Relaxed structures from a DFT study of these cases:
- a 2-atom W cluster on TiN(111), with a full layer of F in the places of the next N
- a single W adatom on TiN(111), with a full layer of F in the places of the next N
- a 3-atom W cluster on TiN(111), with a full layer of F in the places of the next N
- a 4-atom W cluster on TiN(111), with a full layer of F in the places of the next N
- a 5-atom W cluster on TiN(111), with a full layer of F in the places of the next N
- a 6-atom W cluster on TiN(111), with a full layer of F in the places of the next N

They can include metastable forms and reference structures, such as a clean host or a free molecule. Learned potentials proposed many of the starting structures, and made any amorphous part.

A slab (F12N36O12Ti48W2, net moment 0.2 μB), relaxed in r2SCAN+rVV10 with the first 48 atoms held:
110
Lattice="10.3475 0 0 -5.1737 8.9612 0 0 0 27.9" pbc="T T F"
O 1.725 0 2
O 6.898 0 2
O -0.862 1.494 2
O 4.311 1.494 2
O 1.725 2.987 2
O 6.898 2.987 2
O -0.862 4.481 2
O 4.311 4.481 2
O -3.449 5.974 2
O 1.725 5.974 2
O -0.862 7.468 2
O 4.311 7.468 2
Ti 3.449 0 2.95
Ti 8.623 0 2.95
Ti 0.862 1.494 2.95
Ti 6.036 1.494 2.95
Ti -1.725 2.987 2.95
Ti 3.449 2.987 2.95
Ti 0.862 4.481 2.95
Ti 6.036 4.481 2.95
Ti -1.725 5.974 2.95
Ti 3.449 5.974 2.95
Ti -4.312 7.468 2.95
Ti 0.862 7.468 2.95
N 0 0 4.17
N 5.174 0 4.17
N 2.587 1.494 4.17
N 7.761 1.494 4.17
N 0 2.987 4.17
N 5.174 2.987 4.17
N -2.587 4.481 4.17
N 2.587 4.481 4.17
N 0 5.974 4.17
N 5.174 5.974 4.17
N -2.587 7.468 4.17
N 2.587 7.468 4.17
Ti 1.725 0 5.389
Ti 6.898 0 5.389
Ti -0.862 1.494 5.389
Ti 4.311 1.494 5.389
Ti 1.725 2.987 5.389
Ti 6.898 2.987 5.389
Ti -0.862 4.481 5.389
Ti 4.311 4.481 5.389
Ti -3.449 5.974 5.389
Ti 1.725 5.974 5.389
Ti -0.862 7.468 5.389
Ti 4.311 7.468 5.389
N 8.621 0.002 6.625
N 0.862 1.493 6.632
N 6.038 1.493 6.624
N 3.447 2.989 6.625
N 8.621 2.984 6.623
N 0.865 4.479 6.623
N 6.035 4.48 6.632
N -1.727 5.977 6.625
N 3.448 5.972 6.624
N -4.308 7.467 6.625
N 0.862 7.468 6.633
N -1.727 8.958 6.625
Ti 5.166 0.007 7.875
Ti 2.595 1.489 7.877
Ti 7.761 1.496 7.871
Ti -0.007 2.995 7.873
Ti 5.169 2.978 7.875
Ti -2.578 4.477 7.873
Ti 2.587 4.483 7.871
Ti -0.003 5.966 7.872
Ti 5.168 5.982 7.875
Ti -2.587 7.471 7.874
Ti 2.597 7.465 7.875
Ti 5.172 8.953 7.877
N 4.313 1.496 9.037
N -0.858 4.47 9.028
N 4.306 7.467 9.036
N 6.901 0.009 9.1
N 9.472 1.495 9.096
N 1.729 2.998 9.101
N 6.904 2.976 9.094
N 4.301 4.483 9.095
N -3.444 5.986 9.107
N 1.732 5.964 9.094
N -0.876 7.47 9.103
N -3.442 8.949 9.104
Ti 3.479 0.06 10.174
Ti 0.858 1.489 10.168
Ti 5.988 1.501 10.178
Ti -1.705 3.028 10.176
Ti 3.479 2.95 10.175
Ti 0.813 4.49 10.177
Ti 6.034 4.472 10.168
Ti -1.683 5.911 10.157
Ti 3.47 6.014 10.178
Ti 0.862 7.459 10.168
Ti 5.966 7.476 10.172
Ti 3.475 8.922 10.176
F 2.568 1.511 11.445
F 7.76 1.495 11.376
F 0.007 2.975 11.445
F 2.585 4.481 11.377
F 5.189 5.96 11.448
F -2.57 7.431 11.436
F 2.568 7.468 11.445
F 0.008 8.941 11.446
F -0.002 0.021 11.452
F 5.182 3.004 11.454
F 7.747 4.495 11.459
F -0.007 5.994 11.468
W -2.462 7.349 13.769
W 1.9 0.11 14.672

A slab (F12N36O12Ti48W2, net moment 0.2 μB), relaxed in r2SCAN+rVV10 with the first 48 atoms held:
110
Lattice="10.3475 0 0 -5.1737 8.9612 0 0 0 27.9" pbc="T T F"
O 1.725 0 2
O 6.898 0 2
O -0.862 1.494 2
O 4.311 1.494 2
O 1.725 2.987 2
O 6.898 2.987 2
O -0.862 4.481 2
O 4.311 4.481 2
O -3.449 5.974 2
O 1.725 5.974 2
O -0.862 7.468 2
O 4.311 7.468 2
Ti 3.449 0 2.95
Ti 8.623 0 2.95
Ti 0.862 1.494 2.95
Ti 6.036 1.494 2.95
Ti -1.725 2.987 2.95
Ti 3.449 2.987 2.95
Ti 0.862 4.481 2.95
Ti 6.036 4.481 2.95
Ti -1.725 5.974 2.95
Ti 3.449 5.974 2.95
Ti -4.312 7.468 2.95
Ti 0.862 7.468 2.95
N 0 0 4.17
N 5.174 0 4.17
N 2.587 1.494 4.17
N 7.761 1.494 4.17
N 0 2.987 4.17
N 5.174 2.987 4.17
N -2.587 4.481 4.17
N 2.587 4.481 4.17
N 0 5.974 4.17
N 5.174 5.974 4.17
N -2.587 7.468 4.17
N 2.587 7.468 4.17
Ti 1.725 0 5.389
Ti 6.898 0 5.389
Ti -0.862 1.494 5.389
Ti 4.311 1.494 5.389
Ti 1.725 2.987 5.389
Ti 6.898 2.987 5.389
Ti -0.862 4.481 5.389
Ti 4.311 4.481 5.389
Ti -3.449 5.974 5.389
Ti 1.725 5.974 5.389
Ti -0.862 7.468 5.389
Ti 4.311 7.468 5.389
N 8.621 0.001 6.624
N 0.861 1.493 6.633
N 6.039 1.493 6.623
N 3.447 2.99 6.624
N 8.621 2.984 6.624
N 0.864 4.479 6.624
N 6.035 4.481 6.633
N -1.727 5.977 6.625
N 3.448 5.971 6.625
N -4.308 7.467 6.626
N 0.863 7.467 6.633
N -1.727 8.957 6.625
Ti 5.168 0.008 7.872
Ti 2.596 1.492 7.873
Ti 7.761 1.494 7.87
Ti -0.006 2.995 7.875
Ti 5.169 2.978 7.873
Ti -2.579 4.48 7.876
Ti 2.586 4.481 7.872
Ti -0.005 5.966 7.874
Ti 5.169 5.982 7.876
Ti -2.588 7.468 7.874
Ti 2.597 7.466 7.875
Ti 5.17 8.952 7.876
N 4.316 1.501 9.027
N -0.861 4.474 9.033
N 4.307 7.467 9.035
N 6.904 0.01 9.1
N 9.474 1.492 9.096
N 1.729 2.998 9.101
N 6.904 2.975 9.096
N 4.298 4.48 9.097
N -3.443 5.986 9.111
N 1.729 5.964 9.094
N -0.876 7.467 9.102
N -3.443 8.947 9.105
Ti 3.486 0.064 10.158
Ti 0.861 1.492 10.168
Ti 5.985 1.497 10.177
Ti 3.476 2.943 10.177
Ti -1.702 3.026 10.176
Ti 0.811 4.487 10.178
Ti 6.033 4.473 10.169
Ti -1.685 5.913 10.17
Ti 3.468 6.015 10.175
Ti 0.862 7.463 10.167
Ti 5.963 7.47 10.177
Ti 3.477 8.919 10.178
F 7.758 1.492 11.373
F 0.009 2.972 11.444
F 2.585 4.479 11.375
F 7.745 4.475 11.444
F 5.164 5.946 11.449
F -2.556 7.491 11.434
F 2.567 7.466 11.449
F 0.007 0.022 11.452
F 2.574 1.478 11.461
F 5.181 3.001 11.454
F 0.003 5.997 11.462
F -0.004 8.942 11.457
W -2.575 7.623 13.771
W 6.264 6.427 14.631

A slab (F12N36O12Ti48W2, net moment 0.3 μB), relaxed in r2SCAN+rVV10 with the first 48 atoms held:
110
Lattice="10.3475 0 0 -5.1737 8.9612 0 0 0 27.9" pbc="T T F"
O 1.725 0 2
O 6.898 0 2
O -0.862 1.494 2
O 4.311 1.494 2
O 1.725 2.987 2
O 6.898 2.987 2
O -0.862 4.481 2
O 4.311 4.481 2
O -3.449 5.974 2
O 1.725 5.974 2
O -0.862 7.468 2
O 4.311 7.468 2
Ti 3.449 0 2.95
Ti 8.623 0 2.95
Ti 0.862 1.494 2.95
Ti 6.036 1.494 2.95
Ti -1.725 2.987 2.95
Ti 3.449 2.987 2.95
Ti 0.862 4.481 2.95
Ti 6.036 4.481 2.95
Ti -1.725 5.974 2.95
Ti 3.449 5.974 2.95
Ti -4.312 7.468 2.95
Ti 0.862 7.468 2.95
N 0 0 4.17
N 5.174 0 4.17
N 2.587 1.494 4.17
N 7.761 1.494 4.17
N 0 2.987 4.17
N 5.174 2.987 4.17
N -2.587 4.481 4.17
N 2.587 4.481 4.17
N 0 5.974 4.17
N 5.174 5.974 4.17
N -2.587 7.468 4.17
N 2.587 7.468 4.17
Ti 1.725 0 5.389
Ti 6.898 0 5.389
Ti -0.862 1.494 5.389
Ti 4.311 1.494 5.389
Ti 1.725 2.987 5.389
Ti 6.898 2.987 5.389
Ti -0.862 4.481 5.389
Ti 4.311 4.481 5.389
Ti -3.449 5.974 5.389
Ti 1.725 5.974 5.389
Ti -0.862 7.468 5.389
Ti 4.311 7.468 5.389
N 3.449 0 6.633
N 8.624 0.001 6.624
N 0.861 1.491 6.624
N 6.035 1.497 6.624
N -1.724 2.987 6.633
N 3.453 2.987 6.624
N 0.861 4.483 6.624
N 6.034 4.477 6.624
N -1.72 5.974 6.623
N 3.449 5.974 6.633
N -4.312 7.471 6.623
N 0.861 7.465 6.624
Ti 5.184 0.003 7.872
Ti 2.583 1.502 7.876
Ti 7.754 1.486 7.877
Ti 0.01 2.988 7.875
Ti 5.174 2.986 7.872
Ti -2.591 4.489 7.87
Ti 2.582 4.471 7.871
Ti 0.002 5.973 7.873
Ti 5.184 5.975 7.872
Ti -2.591 7.458 7.874
Ti 2.581 7.477 7.876
Ti 5.172 8.96 7.866
N 1.717 2.986 9.031
N -3.444 5.982 9.029
N 1.725 8.96 9.036
N 4.318 1.506 9.106
N 9.488 1.484 9.098
N 6.884 2.985 9.105
N -0.85 4.49 9.101
N 4.318 4.468 9.106
N 1.713 5.974 9.1
N -0.856 7.455 9.098
N 4.317 7.48 9.096
N -3.462 8.959 9.098
Ti 8.574 -0.001 10.177
Ti 6.067 1.433 10.178
Ti 0.883 1.535 10.174
Ti -1.724 2.991 10.17
Ti 3.378 2.981 10.166
Ti 0.893 4.438 10.182
Ti 6.078 4.54 10.16
Ti -1.775 5.969 10.177
Ti 3.449 5.98 10.162
Ti -4.288 7.426 10.175
Ti 0.885 7.513 10.178
Ti -1.722 8.958 10.168
F 2.583 1.463 11.437
F 7.769 1.51 11.448
F -0.018 2.987 11.447
F 5.168 3.022 11.435
F 0.001 5.973 11.372
F 2.598 7.448 11.45
F -2.579 7.479 11.446
F 5.173 8.958 11.373
F 2.632 4.501 11.492
F 7.759 4.466 11.457
F 5.154 5.962 11.467
F -0.019 8.96 11.454
W 4.35 3.729 13.596
W 3.811 2.21 14.955

A slab (F12N36O12Ti48W2, net moment 0.3 μB), relaxed in r2SCAN+rVV10 with the first 48 atoms held:
110
Lattice="10.3475 0 0 -5.1737 8.9612 0 0 0 27.9" pbc="T T F"
O 1.725 0 2
O 6.898 0 2
O -0.862 1.494 2
O 4.311 1.494 2
O 1.725 2.987 2
O 6.898 2.987 2
O -0.862 4.481 2
O 4.311 4.481 2
O -3.449 5.974 2
O 1.725 5.974 2
O -0.862 7.468 2
O 4.311 7.468 2
Ti 3.449 0 2.95
Ti 8.623 0 2.95
Ti 0.862 1.494 2.95
Ti 6.036 1.494 2.95
Ti -1.725 2.987 2.95
Ti 3.449 2.987 2.95
Ti 0.862 4.481 2.95
Ti 6.036 4.481 2.95
Ti -1.725 5.974 2.95
Ti 3.449 5.974 2.95
Ti -4.312 7.468 2.95
Ti 0.862 7.468 2.95
N 0 0 4.17
N 5.174 0 4.17
N 2.587 1.494 4.17
N 7.761 1.494 4.17
N 0 2.987 4.17
N 5.174 2.987 4.17
N -2.587 4.481 4.17
N 2.587 4.481 4.17
N 0 5.974 4.17
N 5.174 5.974 4.17
N -2.587 7.468 4.17
N 2.587 7.468 4.17
Ti 1.725 0 5.389
Ti 6.898 0 5.389
Ti -0.862 1.494 5.389
Ti 4.311 1.494 5.389
Ti 1.725 2.987 5.389
Ti 6.898 2.987 5.389
Ti -0.862 4.481 5.389
Ti 4.311 4.481 5.389
Ti -3.449 5.974 5.389
Ti 1.725 5.974 5.389
Ti -0.862 7.468 5.389
Ti 4.311 7.468 5.389
N 3.448 0.003 6.624
N 0.865 1.493 6.623
N 6.035 1.494 6.634
N -1.727 2.989 6.623
N 3.449 2.985 6.624
N 0.863 4.481 6.632
N 6.039 4.481 6.624
N -1.726 5.973 6.624
N 3.449 5.977 6.624
N -4.311 7.467 6.634
N 0.865 7.469 6.624
N 3.448 8.959 6.624
Ti -0.005 0.01 7.873
Ti 2.587 1.496 7.871
Ti 7.771 1.494 7.873
Ti -0.007 2.976 7.871
Ti 5.168 2.998 7.876
Ti -2.585 4.481 7.87
Ti 2.601 4.482 7.871
Ti -0.006 5.987 7.872
Ti 5.168 5.963 7.876
Ti -2.575 7.469 7.876
Ti 2.586 7.467 7.871
Ti -0.007 8.951 7.875
N -0.862 1.494 9.038
N 4.313 4.481 9.041
N -0.863 7.469 9.042
N 1.731 0.011 9.1
N 4.299 1.498 9.103
N 1.733 2.974 9.093
N 6.904 2.998 9.1
N -0.877 4.482 9.094
N -3.44 5.965 9.101
N 1.731 5.986 9.1
N 4.3 7.466 9.099
N 1.729 8.95 9.099
Ti 0.861 4.47 10.135
Ti 8.65 0.046 10.175
Ti 0.814 1.491 10.176
Ti 6.037 1.494 10.172
Ti 8.645 2.944 10.174
Ti 3.475 3.031 10.181
Ti 5.987 4.482 10.18
Ti 3.477 5.934 10.179
Ti -1.706 6.019 10.177
Ti -4.312 7.469 10.172
Ti 0.815 7.476 10.178
Ti -1.699 8.919 10.18
F 2.584 1.5 11.377
F 7.748 1.497 11.449
F 5.181 2.974 11.45
F -2.578 4.482 11.378
F 5.182 5.99 11.45
F 2.593 7.475 11.365
F -5.165 8.951 11.449
F 5.184 0.015 11.452
F 0.014 3.016 11.463
F 2.529 4.494 11.505
F 0.035 5.926 11.515
F -2.601 7.467 11.45
W 1.066 5.154 13.616
W 1.668 6.591 15.036

A slab (F12N36O12Ti48W2, net moment 0.2 μB), relaxed in r2SCAN+rVV10 with the first 48 atoms held:
110
Lattice="10.3475 0 0 -5.1737 8.9612 0 0 0 27.9" pbc="T T F"
O 1.725 0 2
O 6.898 0 2
O -0.862 1.494 2
O 4.311 1.494 2
O 1.725 2.987 2
O 6.898 2.987 2
O -0.862 4.481 2
O 4.311 4.481 2
O -3.449 5.974 2
O 1.725 5.974 2
O -0.862 7.468 2
O 4.311 7.468 2
Ti 3.449 0 2.95
Ti 8.623 0 2.95
Ti 0.862 1.494 2.95
Ti 6.036 1.494 2.95
Ti -1.725 2.987 2.95
Ti 3.449 2.987 2.95
Ti 0.862 4.481 2.95
Ti 6.036 4.481 2.95
Ti -1.725 5.974 2.95
Ti 3.449 5.974 2.95
Ti -4.312 7.468 2.95
Ti 0.862 7.468 2.95
N 0 0 4.17
N 5.174 0 4.17
N 2.587 1.494 4.17
N 7.761 1.494 4.17
N 0 2.987 4.17
N 5.174 2.987 4.17
N -2.587 4.481 4.17
N 2.587 4.481 4.17
N 0 5.974 4.17
N 5.174 5.974 4.17
N -2.587 7.468 4.17
N 2.587 7.468 4.17
Ti 1.725 0 5.389
Ti 6.898 0 5.389
Ti -0.862 1.494 5.389
Ti 4.311 1.494 5.389
Ti 1.725 2.987 5.389
Ti 6.898 2.987 5.389
Ti -0.862 4.481 5.389
Ti 4.311 4.481 5.389
Ti -3.449 5.974 5.389
Ti 1.725 5.974 5.389
Ti -0.862 7.468 5.389
Ti 4.311 7.468 5.389
N 0.869 1.472 6.618
N 6.047 1.518 6.62
N -1.714 2.991 6.609
N 3.443 2.988 6.625
N 0.85 4.47 6.611
N 6.029 4.496 6.62
N -1.724 5.976 6.609
N 3.432 5.978 6.628
N 6.031 7.449 6.615
N 0.861 7.48 6.61
N -1.714 8.96 6.619
N 3.45 8.954 6.625
Ti 5.214 0.037 7.844
Ti 7.785 1.5 7.834
Ti 2.557 4.473 7.848
Ti 7.749 4.45 7.831
Ti 0.049 5.984 7.83
Ti -2.617 7.499 7.84
Ti 2.597 1.484 7.853
Ti 0.019 2.943 7.854
Ti 5.157 3.021 7.858
Ti 5.122 5.977 7.875
Ti 2.556 7.484 7.878
Ti 5.181 8.917 7.863
N -0.839 4.434 9.002
N -0.837 7.488 8.997
N -0.859 1.498 9.088
N 4.322 1.496 9.081
N 1.696 3.015 9.094
N 6.917 3.025 9.081
N 4.317 4.489 9.108
N 1.69 5.993 9.083
N 6.856 5.991 9.066
N 4.356 7.46 9.134
N -3.441 8.921 9.07
N 1.682 8.926 9.118
Ti -1.706 5.961 10.046
Ti 8.606 0.008 10.114
Ti 0.897 1.434 10.139
Ti 6.075 1.548 10.134
Ti 3.429 2.989 10.133
Ti 3.393 5.972 10.147
Ti 0.773 4.543 10.248
Ti -1.714 8.881 10.191
Ti -1.739 3.123 10.314
Ti 6.188 4.525 10.377
Ti 0.705 7.33 10.41
Ti -4.11 7.468 10.433
F 10.252 0.049 11.361
F 5.209 0.196 11.38
F 7.793 1.443 11.383
F 2.618 1.489 11.388
F 0.13 2.869 11.37
F 5.102 2.987 11.375
F 2.556 4.462 11.407
F 5.023 5.992 11.385
F 2.602 7.499 11.369
W -2.425 4.61 12.277
W -1.697 6.924 12.264
F 0.27 6.945 12.501
F -3.503 7.721 12.475
F 7.434 3.656 13.827

A slab (F12N36O12Ti48W2), relaxed in RPBE with the first 48 atoms held:
110
Lattice="10.3475 0 0 -5.1737 8.9612 0 0 0 27.9" pbc="T T F"
O 1.725 0 2
O 6.898 0 2
O -0.862 1.494 2
O 4.311 1.494 2
O 1.725 2.987 2
O 6.898 2.987 2
O -0.862 4.481 2
O 4.311 4.481 2
O -3.449 5.974 2
O 1.725 5.974 2
O -0.862 7.468 2
O 4.311 7.468 2
Ti 3.449 0 2.95
Ti 8.623 0 2.95
Ti 0.862 1.494 2.95
Ti 6.036 1.494 2.95
Ti -1.725 2.987 2.95
Ti 3.449 2.987 2.95
Ti 0.862 4.481 2.95
Ti 6.036 4.481 2.95
Ti -1.725 5.974 2.95
Ti 3.449 5.974 2.95
Ti -4.312 7.468 2.95
Ti 0.862 7.468 2.95
N 0 0 4.17
N 5.174 0 4.17
N 2.587 1.494 4.17
N 7.761 1.494 4.17
N 0 2.987 4.17
N 5.174 2.987 4.17
N -2.587 4.481 4.17
N 2.587 4.481 4.17
N 0 5.974 4.17
N 5.174 5.974 4.17
N -2.587 7.468 4.17
N 2.587 7.468 4.17
Ti 1.725 0 5.389
Ti 6.898 0 5.389
Ti -0.862 1.494 5.389
Ti 4.311 1.494 5.389
Ti 1.725 2.987 5.389
Ti 6.898 2.987 5.389
Ti -0.862 4.481 5.389
Ti 4.311 4.481 5.389
Ti -3.449 5.974 5.389
Ti 1.725 5.974 5.389
Ti -0.862 7.468 5.389
Ti 4.311 7.468 5.389
N 8.622 0.003 6.658
N 0.863 1.494 6.666
N 6.039 1.494 6.658
N 3.448 2.99 6.658
N 8.621 2.985 6.658
N 0.865 4.481 6.658
N 6.036 4.481 6.667
N -1.726 5.977 6.658
N 3.448 5.972 6.658
N -4.309 7.468 6.658
N 0.862 7.468 6.666
N -1.726 8.959 6.658
Ti 5.169 0.009 7.924
Ti 2.597 1.494 7.925
Ti 7.76 1.492 7.926
Ti -0.004 2.996 7.92
Ti 5.169 2.979 7.922
Ti -2.577 4.481 7.923
Ti 2.587 4.48 7.926
Ti -0.005 5.965 7.924
Ti 5.17 5.984 7.924
Ti -2.587 7.467 7.923
Ti 2.596 7.469 7.921
Ti 5.169 8.952 7.926
N 4.312 1.494 9.114
N -0.862 4.48 9.113
N 4.312 7.468 9.114
N 6.903 0.009 9.175
N 9.475 1.494 9.178
N 1.73 2.997 9.176
N 6.903 2.978 9.178
N 4.302 4.481 9.178
N -3.445 5.983 9.175
N 1.73 5.965 9.178
N -0.872 7.468 9.177
N -3.445 8.953 9.178
Ti 3.474 0.043 10.272
Ti 0.863 1.497 10.27
Ti 5.986 1.492 10.275
Ti 3.473 2.943 10.275
Ti -1.698 3.03 10.274
Ti 0.813 4.477 10.274
Ti 6.037 4.483 10.269
Ti -1.702 5.931 10.269
Ti 3.474 6.019 10.275
Ti 0.864 7.47 10.269
Ti 5.987 7.466 10.272
Ti 3.472 8.916 10.275
F 7.761 1.494 11.525
F 2.586 4.481 11.525
F -2.584 7.463 11.547
F 0.007 0.011 11.597
F 2.574 1.492 11.601
F 0.005 2.977 11.605
F 5.181 2.999 11.599
F 7.749 4.485 11.609
F 0.002 5.987 11.605
F 5.183 5.962 11.605
F 2.573 7.467 11.603
F 0.005 8.947 11.604
W -2.259 6.958 15.059
W -2.775 8.026 16.795

A slab (F12N36O12Ti48W2, net moment 0.2 μB), relaxed in PBEsol with the first 48 atoms held:
110
Lattice="10.3475 0 0 -5.1737 8.9612 0 0 0 27.9" pbc="T T F"
O 1.725 0 2
O 6.898 0 2
O -0.862 1.494 2
O 4.311 1.494 2
O 1.725 2.987 2
O 6.898 2.987 2
O -0.862 4.481 2
O 4.311 4.481 2
O -3.449 5.974 2
O 1.725 5.974 2
O -0.862 7.468 2
O 4.311 7.468 2
Ti 3.449 0 2.95
Ti 8.623 0 2.95
Ti 0.862 1.494 2.95
Ti 6.036 1.494 2.95
Ti -1.725 2.987 2.95
Ti 3.449 2.987 2.95
Ti 0.862 4.481 2.95
Ti 6.036 4.481 2.95
Ti -1.725 5.974 2.95
Ti 3.449 5.974 2.95
Ti -4.312 7.468 2.95
Ti 0.862 7.468 2.95
N 0 0 4.17
N 5.174 0 4.17
N 2.587 1.494 4.17
N 7.761 1.494 4.17
N 0 2.987 4.17
N 5.174 2.987 4.17
N -2.587 4.481 4.17
N 2.587 4.481 4.17
N 0 5.974 4.17
N 5.174 5.974 4.17
N -2.587 7.468 4.17
N 2.587 7.468 4.17
Ti 1.725 0 5.389
Ti 6.898 0 5.389
Ti -0.862 1.494 5.389
Ti 4.311 1.494 5.389
Ti 1.725 2.987 5.389
Ti 6.898 2.987 5.389
Ti -0.862 4.481 5.389
Ti 4.311 4.481 5.389
Ti -3.449 5.974 5.389
Ti 1.725 5.974 5.389
Ti -0.862 7.468 5.389
Ti 4.311 7.468 5.389
N 3.449 -0.001 6.613
N 8.623 0 6.612
N 0.862 1.494 6.613
N 6.035 1.493 6.612
N -1.725 2.986 6.612
N 3.449 2.987 6.613
N 0.863 4.481 6.611
N 6.035 4.479 6.613
N -1.725 5.975 6.612
N 3.449 5.974 6.612
N -4.311 7.468 6.612
N 0.863 7.468 6.613
Ti 0.002 0 7.85
Ti 5.173 0 7.848
Ti 7.759 1.493 7.849
Ti -2.587 4.481 7.847
Ti 2.587 4.481 7.849
Ti 0.001 5.974 7.847
Ti 5.176 5.975 7.848
Ti 2.586 1.492 7.85
Ti -0.001 2.991 7.851
Ti 5.172 2.984 7.851
Ti -2.588 7.468 7.853
Ti 2.59 7.468 7.852
N 6.897 0.001 9.049
N 4.312 1.494 9.047
N -0.859 4.476 9.042
N 4.311 7.468 9.047
N -0.863 1.494 9.053
N 1.724 2.989 9.05
N 6.898 2.986 9.051
N 4.312 4.481 9.052
N -3.449 5.978 9.054
N 1.725 5.973 9.051
N -0.865 7.469 9.058
N -3.448 8.958 9.059
Ti 3.459 0.023 10.122
Ti 0.865 1.494 10.125
Ti 6.037 1.492 10.125
Ti -1.725 2.989 10.124
Ti 3.448 2.986 10.124
Ti 0.862 4.479 10.124
Ti 6.037 4.481 10.122
Ti -1.715 5.951 10.106
Ti 3.449 5.975 10.125
Ti 0.866 7.47 10.122
Ti 6.013 7.468 10.121
Ti 3.447 8.959 10.124
F 10.342 0.004 11.382
F 2.585 1.501 11.387
F 7.762 1.495 11.38
F -0.001 2.987 11.384
F 5.175 2.99 11.38
F -2.588 4.492 11.4
F 2.586 4.481 11.381
F -0.011 5.981 11.396
F 5.181 5.971 11.389
F 2.583 7.467 11.384
F 0 8.954 11.387
F -2.57 7.435 11.46
W -2.392 7.172 13.775
W -3.112 8.696 14.915

A slab (F12N36O12Ti48W2), relaxed in RPBE with the first 48 atoms held:
110
Lattice="10.3475 0 0 -5.1737 8.9612 0 0 0 27.9" pbc="T T F"
O 1.725 0 2
O 6.898 0 2
O -0.862 1.494 2
O 4.311 1.494 2
O 1.725 2.987 2
O 6.898 2.987 2
O -0.862 4.481 2
O 4.311 4.481 2
O -3.449 5.974 2
O 1.725 5.974 2
O -0.862 7.468 2
O 4.311 7.468 2
Ti 3.449 0 2.95
Ti 8.623 0 2.95
Ti 0.862 1.494 2.95
Ti 6.036 1.494 2.95
Ti -1.725 2.987 2.95
Ti 3.449 2.987 2.95
Ti 0.862 4.481 2.95
Ti 6.036 4.481 2.95
Ti -1.725 5.974 2.95
Ti 3.449 5.974 2.95
Ti -4.312 7.468 2.95
Ti 0.862 7.468 2.95
N 0 0 4.17
N 5.174 0 4.17
N 2.587 1.494 4.17
N 7.761 1.494 4.17
N 0 2.987 4.17
N 5.174 2.987 4.17
N -2.587 4.481 4.17
N 2.587 4.481 4.17
N 0 5.974 4.17
N 5.174 5.974 4.17
N -2.587 7.468 4.17
N 2.587 7.468 4.17
Ti 1.725 0 5.389
Ti 6.898 0 5.389
Ti -0.862 1.494 5.389
Ti 4.311 1.494 5.389
Ti 1.725 2.987 5.389
Ti 6.898 2.987 5.389
Ti -0.862 4.481 5.389
Ti 4.311 4.481 5.389
Ti -3.449 5.974 5.389
Ti 1.725 5.974 5.389
Ti -0.862 7.468 5.389
Ti 4.311 7.468 5.389
N 3.449 0 6.667
N 8.626 0 6.658
N 0.861 1.491 6.658
N 6.035 1.496 6.658
N -1.724 2.987 6.667
N 3.452 2.987 6.658
N 0.861 4.483 6.658
N 6.034 4.478 6.658
N -1.721 5.974 6.658
N 3.449 5.974 6.667
N -4.313 7.47 6.657
N 0.861 7.465 6.658
Ti 0 -0.001 7.925
Ti 5.185 -0.001 7.922
Ti 2.582 1.502 7.924
Ti 7.755 1.484 7.924
Ti 0.011 2.987 7.922
Ti 5.174 2.986 7.924
Ti -2.592 4.49 7.921
Ti 2.581 4.471 7.921
Ti 0 5.973 7.927
Ti 5.185 5.974 7.922
Ti -2.592 7.457 7.922
Ti 2.581 7.477 7.923
N 6.898 0 9.11
N 1.724 2.986 9.109
N -3.448 5.974 9.107
N -0.858 1.484 9.178
N 4.317 1.501 9.178
N 6.888 2.986 9.177
N -0.856 4.488 9.178
N 4.317 4.471 9.177
N 1.714 5.974 9.178
N -0.858 7.457 9.179
N 4.317 7.476 9.176
N -3.459 8.959 9.178
Ti 6.062 1.446 10.275
Ti 0.889 1.538 10.275
Ti -1.724 2.987 10.27
Ti 3.394 2.986 10.272
Ti 0.89 4.433 10.276
Ti 6.065 4.527 10.269
Ti -1.778 5.971 10.275
Ti 3.448 5.974 10.268
Ti 6.062 7.42 10.274
Ti 0.889 7.514 10.277
Ti -1.724 8.959 10.27
Ti 3.396 8.957 10.274
F 5.175 2.995 11.532
F 0 5.971 11.521
F 5.174 8.957 11.522
F 5.158 0.001 11.604
F 2.596 1.479 11.599
F 7.768 1.503 11.598
F -0.014 2.986 11.602
F 2.599 4.491 11.607
F 7.76 4.466 11.614
F 5.16 5.967 11.614
F 2.597 7.45 11.605
F -2.583 7.475 11.605
W 5.223 4.217 15.05
W 4.832 2.968 16.693
